Relaxed structures: Rh(001) on Bi2O3(−101) (bismite structure)

The metal film is strained to fit the substrate, and the learned potential PET-MAD placed it. DFT then relaxed the substrate's upper half and the film's two nearest planes, with the rest of the film rigid.

The substrate's slab alone (16 Bi and 24 O atoms), relaxed in r2SCAN+rVV10:
40
Lattice="7.4915 0 0 0 8.0783 0 0 0 27.7843" pbc="T T F"
Bi 1.277 2.805 5.5
Bi 4.377 0.269 5.749
O 3.703 2.321 5.659
Bi 4.543 4.333 5.652
O 2.112 4.674 5.866
Bi 0.209 6.964 5.895
O 6.667 3.661 6.013
O 6.638 0.761 6.08
O 2.162 7.915 6.366
O 5.519 6.319 6.51
O 1.11 2.402 7.571
O 4.345 0.461 7.842
Bi 6.369 2.328 7.797
O 4.498 4.21 7.813
O 0.348 6.73 7.961
Bi 1.833 4.733 8.411
Bi 2.276 0.233 8.463
Bi 5.592 5.94 8.602
O 7.208 4.432 9.211
O 2.94 6.463 9.43
O 6.334 1.762 10.472
O 2.405 3.862 10.455
Bi 4.113 2.034 11.046
Bi 0.168 3.441 11.29
Bi 7.173 7.904 11.287
O 1.422 1.402 11.681
Bi 3.131 5.596 11.688
O 4.978 3.895 11.826
O 5.045 7.787 11.835
O 0.864 5.796 12.002
O 3.906 1.818 13.13
O 7.294 0.081 13.392
O 2.671 4.423 13.555
O 7.257 3.58 13.66
O 2.71 7.409 13.692
Bi 1.702 1.208 13.757
O 5.581 5.834 13.94
Bi 4.921 7.845 13.945
Bi 4.997 3.809 13.99
Bi 0.816 5.453 14.072

The substrate's slab alone (16 Bi and 24 O atoms), relaxed in r2SCAN+rVV10:
40
Lattice="7.4915 0 0 0 8.0783 0 0 0 27.7843" pbc="T T F"
Bi 1.277 2.805 5.5
Bi 4.377 0.269 5.749
O 3.703 2.321 5.659
Bi 4.543 4.333 5.652
O 2.112 4.674 5.866
Bi 0.209 6.964 5.895
O 6.667 3.661 6.013
O 6.638 0.761 6.08
O 2.162 7.915 6.366
O 5.519 6.319 6.51
O 1.11 2.402 7.571
O 4.345 0.461 7.842
Bi 6.369 2.328 7.797
O 4.498 4.21 7.813
O 0.348 6.73 7.961
Bi 1.833 4.733 8.411
Bi 2.276 0.233 8.463
Bi 5.592 5.94 8.602
O 7.208 4.432 9.211
O 2.94 6.463 9.43
O 6.355 1.769 10.449
O 2.437 3.872 10.459
Bi 4.057 2.159 10.993
Bi 7.167 7.912 11.227
Bi 0.17 3.438 11.278
O 1.496 1.413 11.627
Bi 3.124 5.697 11.711
O 5.024 3.947 11.804
O 5.078 7.69 11.802
O 0.859 5.804 12.006
O 3.937 1.825 13.066
O 7.298 0.143 13.322
O 2.719 4.444 13.55
O 2.754 7.394 13.616
Bi 1.746 1.203 13.699
O 7.295 3.573 13.673
Bi 4.982 7.86 13.898
Bi 4.988 3.821 13.973
O 5.641 5.834 14.003
Bi 0.797 5.434 14.077

The strained film alone (32 Rh atoms), relaxed in r2SCAN+rVV10:
32
Lattice="7.4915 0 0 0 8.0783 0 0 0 27.7843" pbc="T T F"
Rh 0.866 1.08 16.527
Rh 4.612 1.08 16.527
Rh 2.739 3.1 16.527
Rh 6.485 3.1 16.527
Rh 0.866 5.12 16.527
Rh 4.612 5.12 16.527
Rh 2.739 7.139 16.527
Rh 6.485 7.139 16.527
Rh 2.736 1.079 18.296
Rh 6.482 1.079 18.296
Rh 0.864 3.099 18.296
Rh 4.609 3.099 18.296
Rh 2.736 5.118 18.296
Rh 6.482 5.118 18.296
Rh 0.864 7.138 18.296
Rh 4.609 7.138 18.296
Rh 0.864 1.08 20.151
Rh 4.61 1.08 20.151
Rh 2.737 3.099 20.151
Rh 6.483 3.099 20.151
Rh 0.864 5.119 20.151
Rh 4.61 5.119 20.151
Rh 2.737 7.139 20.151
Rh 6.483 7.139 20.151
Rh 2.737 1.08 22.045
Rh 6.483 1.08 22.045
Rh 0.864 3.099 22.045
Rh 4.61 3.099 22.045
Rh 2.737 5.119 22.045
Rh 6.483 5.119 22.045
Rh 0.864 7.139 22.045
Rh 4.61 7.139 22.045
